Relaxed crystal structures

Bi5Fe2O12 (C2/m), relaxed in r2SCAN+U:
{"group": "C2/m", "cell": {"a": 12.506, "b": 6.084, "c": 7.131, "beta": 107.42}, "sites": [["Bi", "2a", 0, 0, 0], ["Bi", "4i", 0.3151, 0, 0.6616], ["Bi", "4i", 0.3148, 0, 0.15], ["Fe", "4h", 0, 0.2354, 0.5], ["O", "4i", 0.0002, 0, 0.3057], ["O", "4i", 0.5002, 0, 0.6871], ["O", "8j", 0.1321, 0.2354, 0.068], ["O", "8j", 0.1659, 0.2697, 0.5885]]}

NdFeO3 (Pnma), relaxed in r2SCAN+U:
{"group": "Pnma", "cell": {"a": 5.62, "b": 7.786, "c": 5.458}, "sites": [["Nd", "4c", 0.0526, 0.25, 0.4872], ["Fe", "4a", 0, 0, 0], ["O", "4c", 0.4758, 0.25, 0.5879], ["O", "8d", 0.2065, 0.5468, 0.7064]]}

NdFeO3 (Pnma), relaxed in r2SCANh:
{"group": "Pnma", "cell": {"a": 5.603, "b": 7.753, "c": 5.44}, "sites": [["Nd", "4c", 0.0525, 0.25, 0.4875], ["Fe", "4a", 0, 0, 0], ["O", "4c", 0.4765, 0.25, 0.5864], ["O", "8d", 0.2064, 0.546, 0.7066]]}

Fe6Ti4O15 (P-1), relaxed in r2SCAN+U:
{"group": "P-1", "cell": {"a": 7.466, "b": 8.829, "c": 9.115, "alpha": 80.38, "beta": 71.73, "gamma": 67.22}, "sites": [["Fe", "2i", 0.033, 0.1627, 0.4767], ["Fe", "2i", 0.161, 0.2408, 0.7271], ["Fe", "2i", 0.2436, 0.5553, 0.6726], ["Fe", "2i", 0.3419, 0.7559, 0.2726], ["Fe", "2i", 0.3602, 0.6453, 0.9272], ["Fe", "2i", 0.4373, 0.9582, 0.8721], ["Ti", "2i", 0.0701, 0.0392, 0.1272], ["Ti", "2i", 0.1382, 0.3563, 0.0757], ["Ti", "2i", 0.2613, 0.4417, 0.3241], ["Ti", "2i", 0.4611, 0.8414, 0.5219], ["O", "2i", 0.0109, 0.2151, 0.2468], ["O", "2i", 0.0278, 0.5082, 0.2592], ["O", "2i", 0.03, 0.8699, 0.2698], ["O", "2i", 0.1677, 0.5349, 0.9322], ["O", "2i", 0.1731, 0.8795, 0.941], ["O", "2i", 0.1866, 0.1894, 0.9531], ["O", "2i", 0.2203, 0.6062, 0.4447], ["O", "2i", 0.223, 0.9093, 0.4647], ["O", "2i", 0.2334, 0.2688, 0.4675], ["O", "2i", 0.3627, 0.9345, 0.1199], ["O", "2i", 0.3781, 0.2901, 0.1339], ["O", "2i", 0.3953, 0.5816, 0.1371], ["O", "2i", 0.4198, 0.0087, 0.6485], ["O", "2i", 0.4139, 0.314, 0.658], ["O", "2i", 0.4335, 0.6741, 0.6815]]}

Gd3FeO6 (Cmc21), relaxed in r2SCAN+U:
{"group": "Cmc2_1", "cell": {"a": 8.974, "b": 11.26, "c": 5.505}, "sites": [["Gd", "4a", 0, 0.1031, 0], ["Gd", "8b", 0.1927, 0.3943, 0.0451], ["Fe", "4a", 0, 0.3081, 0.5762], ["O", "4a", 0, 0.284, 0.2372], ["O", "4a", 0, 0.4605, 0.7251], ["O", "8b", 0.1571, 0.2372, 0.7536], ["O", "8b", 0.1603, 0.0152, 0.2734]]}
